Relaxed surfaces of CsGaSi9Ti4HfTe2Zr (Pm)

Miller indices refer to the conventional cell with roughly a = 7.2 Å, b = 3.6 Å, c = 26.3 Å, beta = 90.0°. A slab's termination, or an adsorbate's site, needn't be the most stable one. Unless it was free, the lattice is the bulk crystal's, which may come from another functional.

A (001) slab (4 Cs, 4 Ga, 4 Hf, 36 Si, 8 Te, 16 Ti and 4 Zr atoms), relaxed in r2SCAN+rVV10 with the first 64 atoms held:
76
Lattice="7.2023 0 0 0 7.2073 0 0 0 42.6457" pbc="T T F"
Hf 1.801 1.804 12.512
Hf 5.402 1.804 12.512
Hf 1.801 5.406 12.511
Hf 5.402 5.406 12.511
Si 1.801 -0.001 14.568
Si 5.402 -0.001 14.568
Si 0 1.804 14.563
Si 3.601 1.804 14.563
Si 1.801 3.606 14.567
Si 5.402 3.606 14.567
Si 0 5.406 14.561
Si 3.601 5.406 14.561
Ti 0 3.61 16.548
Ti 3.601 3.61 16.548
Ti 0 7.202 16.544
Ti 3.601 7.202 16.544
Si 1.801 1.803 17.149
Si 5.402 1.803 17.149
Si 1.801 5.406 17.181
Si 5.402 5.406 17.181
Si 0 1.795 18.727
Si 3.601 1.795 18.727
Si 0 5.414 18.786
Si 3.601 5.414 18.786
Ti 1.801 0.034 19.226
Ti 5.402 0.034 19.226
Ti 1.801 3.571 19.275
Ti 5.402 3.571 19.275
Ga 0 0.012 21.307
Ga 3.601 0.012 21.307
Si 1.801 1.826 21.302
Si 5.402 1.826 21.302
Si 0 3.585 21.31
Si 3.601 3.585 21.31
Ga 1.801 5.389 21.31
Ga 5.402 5.389 21.31
Ti 0 1.831 23.331
Ti 3.601 1.831 23.331
Ti 0 5.372 23.385
Ti 3.601 5.372 23.385
Si 1.801 7.204 23.835
Si 5.402 7.204 23.835
Si 1.801 3.603 23.889
Si 5.402 3.603 23.889
Si 1.801 1.792 25.455
Si 5.402 1.792 25.455
Si 1.801 5.414 25.453
Si 5.402 5.414 25.453
Ti 0 0.004 26.061
Ti 3.601 0.004 26.061
Ti 0 3.6 26.067
Ti 3.601 3.6 26.067
Si 1.801 0 28.05
Si 5.402 0 28.05
Si 0 1.802 28.044
Si 3.601 1.802 28.044
Si 0 5.405 28.045
Si 3.601 5.405 28.045
Si 1.801 3.602 28.052
Si 5.402 3.602 28.052
Zr 1.801 1.801 30.145
Zr 5.402 1.801 30.145
Zr 1.801 5.405 30.143
Zr 5.402 5.405 30.143
Cs 1.801 1.801 8.269
Cs 5.402 5.407 8.268
Te 0 0.001 11.033
Te 3.601 0.001 11.033
Te 0 3.604 11.031
Te 3.601 3.604 11.031
Te 0 3.603 31.645
Te 3.601 3.603 31.645
Te 0 7.206 31.645
Te 3.601 7.206 31.645
Cs 5.402 1.801 34.383
Cs 1.801 5.404 34.384

A (210) slab (10 Cs, 10 Ga, 10 Hf, 90 Si, 20 Te, 40 Ti and 10 Zr atoms), relaxed in r2SCAN+rVV10 with the first 76 atoms held:
190
Lattice="10.1892 0 0 0.0006 26.2646 0 0 0 27.8799" pbc="T T F"
Ti 1.295 2.024 12.045
Ti 6.346 2.077 12
Si 8.914 2.527 12.021
Si 3.822 2.582 12.024
Si 1.274 6.737 12.024
Si 3.821 6.744 12.022
Si 6.368 6.738 12.023
Si 8.917 6.742 12.024
Si 1.277 19.52 12.026
Si 3.824 19.524 12.026
Si 6.37 19.518 12.024
Si 8.917 19.526 12.024
Si 1.27 23.684 12.019
Si 6.376 23.743 12.03
Ti 3.799 24.232 12.001
Ti 8.941 24.183 12.048
Si 2.536 0.003 13.285
Ga 5.085 0.002 13.286
Ga 7.652 0 13.306
Si 5.102 4.146 13.303
Si 10.184 4.148 13.29
Ti 2.546 4.76 13.295
Ti 7.646 4.754 13.3
Zr 0.001 8.837 13.296
Zr 5.096 8.836 13.297
Te 2.548 10.356 13.297
Te 7.643 10.356 13.296
Cs 0.001 13.147 13.297
Cs 5.096 13.148 13.297
Te 2.55 15.975 13.298
Te 7.645 15.976 13.299
Hf 0.004 17.47 13.299
Hf 5.097 17.468 13.298
Ti 2.554 21.505 13.302
Ti 7.641 21.501 13.294
Si 0.003 22.106 13.298
Si 5.097 22.138 13.298
Si 0.02 26.26 13.315
Ti 3.8 2.077 14.548
Ti 1.254 24.232 14.548
Ti 8.939 2.024 14.592
Si 6.368 2.527 14.569
Si 1.276 2.582 14.571
Si 1.275 6.744 14.57
Si 3.823 6.738 14.57
Si 6.371 6.742 14.571
Si 8.918 6.737 14.571
Si 1.279 19.524 14.573
Si 3.824 19.518 14.571
Si 6.371 19.526 14.571
Si 8.92 19.52 14.573
Si 3.831 23.743 14.578
Si 8.914 23.684 14.567
Ti 6.396 24.184 14.595
Ga 2.539 0.002 15.833
Si 10.18 0.003 15.832
Si 7.638 4.148 15.838
Ti 0.001 4.76 15.842
Ti 5.101 4.754 15.847
Zr 2.55 8.836 15.844
Zr 7.645 8.837 15.844
Te 0.003 10.356 15.844
Te 5.097 10.356 15.844
Cs 2.551 13.148 15.844
Cs 7.645 13.147 15.844
Te 0.005 15.975 15.846
Te 5.1 15.976 15.846
Hf 2.552 17.468 15.845
Hf 7.647 17.47 15.846
Ti 0.009 21.505 15.85
Ti 5.095 21.501 15.841
Si 2.552 22.138 15.845
Si 7.647 22.107 15.846
Ga 5.107 0 15.854
Si 2.557 4.146 15.85
Si 7.663 26.26 15.862
Cs 5.095 13.004 6.813
Cs 10.188 13 6.818
Te 2.542 9.901 7.538
Te 7.638 9.903 7.537
Te 2.557 16.407 7.606
Te 7.651 16.399 7.609
Si 5.082 4.142 8.209
Si 10.186 4.172 8.189
Si 0.011 22.081 8.198
Si 5.112 22.108 8.195
Si 7.585 0.098 8.344
Zr 5.092 8.7 8.342
Zr 10.184 8.695 8.345
Ga 2.538 26.225 8.287
Ga 10.117 26.179 8.265
Si 5.122 0.039 8.387
Ti 2.547 4.673 8.425
Ti 7.624 4.651 8.432
Hf 0.008 17.539 8.434
Hf 5.103 17.539 8.435
Ti 2.561 21.583 8.424
Ti 7.65 21.586 8.436
Si 6.383 2.41 9.232
Si 1.294 2.452 9.232
Si 3.8 23.803 9.228
Si 8.899 23.787 9.269
Ti 3.848 2.016 9.536
Ti 8.919 2.103 9.482
Si 1.254 6.649 9.471
Si 8.929 6.645 9.479
Si 3.834 6.655 9.481
Si 6.349 6.651 9.467
Si 1.261 19.601 9.476
Si 3.844 19.6 9.469
Si 6.359 19.597 9.477
Si 8.938 19.596 9.464
Ti 1.279 24.165 9.519
Ti 6.323 24.248 9.49
Cs 2.55 13.139 10.081
Cs 7.644 13.137 10.083
Te 0 10.43 10.595
Te 5.096 10.429 10.595
Zr 2.548 8.826 10.7
Zr 7.645 8.821 10.701
Te 0.005 15.87 10.665
Te 5.099 15.869 10.666
Hf 2.551 17.482 10.719
Hf 7.644 17.478 10.722
Ga 0.026 0.001 10.799
Si 5.065 0.003 10.788
Si 2.503 4.061 10.791
Si 7.602 4.06 10.804
Ti 0.003 4.697 10.832
Ti 5.091 4.709 10.831
Ti 5.102 21.549 10.827
Ti 10.182 21.548 10.827
Si 2.595 22.191 10.795
Si 7.67 22.2 10.808
Si 2.563 26.254 10.805
Ga 7.639 26.257 10.781
Ti 1.256 2.112 17.033
Ti 8.887 24.223 17.029
Ti 6.409 2.06 17.073
Si 3.859 2.572 17.054
Si 8.955 2.639 17.077
Si 1.266 6.707 17.06
Si 3.836 6.713 17.062
Si 6.358 6.712 17.056
Si 8.932 6.72 17.065
Si 6.365 19.549 17.064
Si 1.269 19.55 17.064
Si 3.837 19.558 17.058
Si 8.934 19.552 17.056
Si 6.333 23.627 17.071
Si 1.245 23.682 17.075
Ti 3.844 24.138 17.088
Ti 2.512 4.636 18.291
Ti 7.602 4.651 18.3
Ti 2.591 21.601 18.3
Ti 7.693 21.607 18.291
Si 7.615 0.042 18.399
Zr 5.078 8.699 18.408
Zr 10.173 8.691 18.414
Hf 0.022 17.594 18.374
Hf 5.12 17.597 18.375
Si 5.124 0.037 18.509
Ga 2.552 26.223 18.488
Si 5.046 4.338 18.639
Si 0.047 21.901 18.649
Si 10.149 4.307 18.663
Te 2.533 10.212 18.729
Te 7.63 10.222 18.728
Te 2.567 16.096 18.675
Te 7.662 16.095 18.683
Si 5.158 21.943 18.655
Ga 10.153 26.207 18.899
Ti 6.398 24.204 19.441
Ti 3.828 2.119 19.464
Ti 8.826 2.14 19.475
Si 1.244 6.52 19.472
Si 3.796 6.548 19.481
Si 6.327 6.544 19.469
Si 8.885 6.549 19.481
Cs 0.002 13.134 19.451
Cs 5.096 13.136 19.451
Si 1.306 19.689 19.488
Si 3.862 19.704 19.474
Si 6.405 19.699 19.482
Si 8.952 19.704 19.471
Ti 1.34 24.041 19.513
Si 1.23 2.445 19.653
Si 6.325 2.581 19.684
Si 3.871 23.699 19.693
Si 8.968 23.72 19.655

A (210) slab (10 Cs, 10 Ga, 10 Hf, 90 Si, 20 Te, 40 Ti and 10 Zr atoms), relaxed in r2SCAN+rVV10 with the first 54 atoms held:
190
Lattice="10.1892 0 0 0.0006 26.2646 0 0 0 29.1199" pbc="T T F"
Ti 6.346 2.077 13.24
Ti 3.799 24.232 13.241
Ti 1.295 2.024 13.285
Si 8.914 2.527 13.261
Si 3.822 2.582 13.264
Si 1.274 6.737 13.263
Si 3.821 6.744 13.262
Si 6.368 6.738 13.263
Si 8.917 6.742 13.264
Si 1.277 19.52 13.266
Si 3.824 19.524 13.266
Si 6.37 19.518 13.264
Si 8.917 19.526 13.264
Si 1.27 23.684 13.259
Si 6.376 23.743 13.27
Ti 8.941 24.183 13.288
Si 2.536 0.003 14.525
Ga 5.085 0.002 14.526
Ga 7.652 0 14.546
Si 5.102 4.146 14.543
Si 10.184 4.148 14.53
Ti 2.546 4.76 14.534
Ti 7.646 4.754 14.54
Zr 0.001 8.837 14.536
Zr 5.096 8.836 14.537
Te 2.548 10.356 14.537
Te 7.643 10.356 14.536
Cs 0.001 13.147 14.537
Cs 5.096 13.148 14.537
Te 2.55 15.975 14.538
Te 7.645 15.976 14.539
Hf 0.004 17.47 14.539
Hf 5.097 17.468 14.538
Ti 2.554 21.505 14.542
Ti 7.641 21.501 14.534
Si 0.003 22.106 14.538
Si 5.097 22.138 14.538
Si 0.02 26.26 14.555
Ti 8.939 2.024 15.832
Ti 3.8 2.077 15.788
Si 6.368 2.527 15.809
Si 1.276 2.582 15.811
Si 1.275 6.744 15.81
Si 3.823 6.738 15.81
Si 6.371 6.742 15.811
Si 8.918 6.737 15.811
Si 1.279 19.524 15.813
Si 3.824 19.518 15.811
Si 6.371 19.526 15.811
Si 8.92 19.52 15.813
Si 3.831 23.743 15.818
Si 8.914 23.684 15.806
Ti 1.254 24.232 15.788
Ti 6.396 24.184 15.835
Cs 5.091 13.044 8.108
Cs 10.184 13.032 8.116
Ti 6.353 1.986 8.499
Te 2.53 9.912 8.786
Te 7.631 9.921 8.778
Te 2.557 16.395 8.854
Te 7.651 16.389 8.857
Si 5.035 4.013 9.337
Si 7.644 0.021 9.45
Si 10.17 4.208 9.424
Si 0.013 22.081 9.444
Si 5.106 22.086 9.433
Si 5.116 0.025 9.516
Ga 2.549 26.172 9.541
Ga 10.148 26.161 9.51
Ti 7.628 4.619 9.65
Zr 5.082 8.722 9.58
Zr 10.171 8.701 9.583
Ti 2.533 4.695 9.663
Hf 0.009 17.534 9.677
Hf 5.103 17.536 9.678
Ti 2.558 21.571 9.668
Ti 7.651 21.578 9.68
Si 1.273 2.471 10.49
Si 3.798 23.782 10.463
Si 8.905 23.774 10.515
Ti 8.878 2.115 10.711
Si 8.925 6.633 10.696
Si 1.251 6.665 10.712
Si 3.826 6.675 10.717
Si 6.342 6.661 10.683
Si 1.262 19.594 10.72
Si 3.843 19.594 10.711
Si 6.36 19.592 10.719
Si 8.938 19.591 10.705
Ti 6.323 24.22 10.713
Ti 3.835 2.01 10.767
Si 6.333 2.604 10.817
Ti 1.279 24.149 10.778
Cs 2.548 13.136 11.362
Cs 7.642 13.135 11.362
Te 5.096 10.429 11.845
Te 10.182 10.426 11.839
Zr 2.544 8.833 11.947
Zr 7.642 8.811 11.937
Te 0.004 15.869 11.909
Te 5.099 15.869 11.91
Ga 0.016 0.006 12.045
Si 5.069 0.001 11.987
Ga 7.631 -0.001 11.965
Si 2.512 4.062 12.028
Ti 5.086 4.721 12.04
Hf 2.551 17.479 11.966
Hf 7.645 17.475 11.968
Si 2.596 22.185 12.041
Si 2.559 26.251 12.05
Si 7.643 4.158 12.074
Ti 0.024 4.702 12.071
Ti 5.102 21.544 12.071
Ti 10.183 21.543 12.072
Si 7.674 22.2 12.051
Si 2.584 4.113 17.034
Si 7.64 4.144 17.008
Ti 0.004 4.713 17.049
Si 2.544 22.133 17.021
Si 7.647 22.112 17.025
Si 0.003 0.009 17.13
Si 7.685 0.004 17.128
Ti 5.098 4.704 17.064
Ti 0.008 21.533 17.066
Ti 5.096 21.54 17.067
Ga 2.555 26.262 17.145
Ga 5.127 0.001 17.188
Zr 2.539 8.812 17.211
Zr 7.632 8.821 17.205
Te 0.005 15.988 17.234
Te 5.1 15.99 17.235
Hf 2.554 17.467 17.181
Hf 7.647 17.468 17.179
Te 5.085 10.298 17.28
Te 10.184 10.303 17.274
Cs 2.547 13.121 17.635
Cs 7.639 13.124 17.632
Ti 6.434 2.083 18.247
Ti 1.238 2.143 18.289
Si 8.938 2.634 18.297
Si 3.814 6.642 18.325
Si 1.249 6.656 18.321
Si 6.335 6.656 18.325
Si 8.912 6.66 18.318
Si 1.269 19.581 18.315
Si 3.842 19.592 18.312
Si 6.366 19.583 18.314
Si 8.938 19.582 18.309
Si 6.35 23.648 18.305
Si 1.266 23.695 18.302
Ti 3.844 24.13 18.327
Ti 8.915 24.223 18.269
Si 3.832 2.521 18.408
Ti 2.456 4.519 19.514
Ti 7.541 4.558 19.497
Ti 2.596 21.648 19.508
Ti 7.7 21.656 19.501
Si 7.69 0.036 19.629
Hf 0.024 17.658 19.69
Hf 5.123 17.663 19.692
Ga 2.679 0.049 19.752
Zr 5.051 8.574 19.762
Zr 10.154 8.587 19.751
Si 5.225 0.334 19.923
Si 5.002 4.183 19.884
Si 10.082 4.263 19.859
Si 0.049 21.953 19.875
Si 5.165 21.986 19.895
Te 2.572 16.18 20.079
Te 7.662 16.176 20.089
Ga 0.094 0.044 20.153
Te 2.516 10.105 20.176
Te 7.613 10.102 20.162
Ti 8.776 2.134 20.716
Si 1.204 6.385 20.733
Si 3.754 6.377 20.742
Si 6.293 6.392 20.739
Si 8.84 6.421 20.729
Si 1.301 19.779 20.739
Si 3.866 19.795 20.728
Si 6.408 19.794 20.732
Si 8.962 19.792 20.723
Ti 1.354 24.075 20.74
Ti 6.422 24.269 20.676
Si 6.242 2.42 20.88
Si 1.141 2.508 20.897
Si 3.881 23.749 20.925
Si 8.98 23.763 20.888
Cs 5.089 13.079 21.009
Cs 10.181 13.089 21.01

A (100) slab (4 Cs, 4 Ga, 4 Hf, 36 Si, 8 Te, 16 Ti and 4 Zr atoms), relaxed in r2SCAN+rVV10 with the first 38 atoms held:
76
Lattice="3.6012 0 0 0 26.2646 0 0 0 29.0067" pbc="T T F"
Si 0 -0.003 11.78
Ti 1.801 2.033 11.766
Ti 0 4.759 11.805
Si 1.801 6.741 11.801
Te 0 10.29 11.8
Te 0 15.909 11.797
Si 1.801 19.52 11.797
Ti 0 21.505 11.794
Si 1.801 23.683 11.798
Ga 1.801 -0.002 13.584
Si 0 2.522 13.609
Si 1.801 4.126 13.601
Si 0 6.747 13.601
Hf 1.801 8.796 13.601
Cs 1.801 13.116 13.6
Zr 1.801 17.429 13.599
Si 0 19.527 13.599
Si 1.801 22.119 13.608
Ti 0 24.187 13.567
Ga 0 0 15.414
Ti 1.801 2.081 15.436
Ti 0 4.763 15.397
Si 1.801 6.739 15.402
Te 0 10.288 15.404
Te 0 15.908 15.401
Si 1.801 19.522 15.402
Ti 0 21.51 15.406
Si 1.801 23.737 15.398
Si 1.801 0.005 17.229
Si 0 2.58 17.197
Si 1.801 4.158 17.205
Si 0 6.745 17.206
Hf 1.801 8.795 17.206
Cs 1.801 13.117 17.203
Zr 1.801 17.427 17.202
Si 0 19.528 17.204
Si 1.801 22.117 17.194
Ti 0 24.241 17.233
Te 0 16.491 7.84
Te 0 9.879 7.937
Ga 0 0.043 8.132
Si 1.801 23.58 8.179
Si 1.801 6.548 8.329
Si 1.801 19.721 8.289
Ti 0 21.624 8.326
Ti 1.801 2.051 8.374
Ti 0 4.697 8.387
Cs 1.801 13.184 8.736
Hf 1.801 8.83 9.904
Zr 1.801 17.433 9.893
Si 0 2.535 10.022
Si 1.801 4.155 10.05
Si 0 6.747 9.997
Si 0 19.548 9.977
Si 1.801 22.108 10.026
Ti 0 24.205 10.043
Si 1.801 26.237 9.981
Ti 1.801 2.051 18.885
Ti 0 4.659 18.944
Si 0 0.075 19.024
Si 1.801 6.633 18.991
Si 1.801 19.577 19.027
Ti 0 21.599 18.979
Si 1.801 23.712 18.973
Te 0 10.312 19.226
Te 0 15.844 19.245
Hf 1.801 8.577 20.674
Zr 1.801 17.595 20.715
Si 0 19.607 20.71
Ti 0 24.244 20.662
Si 0 6.588 20.755
Si 1.801 22.306 20.837
Ga 1.801 0.099 20.922
Si 0 2.458 20.854
Si 1.801 4.041 20.868
Cs 1.801 13.074 21.371
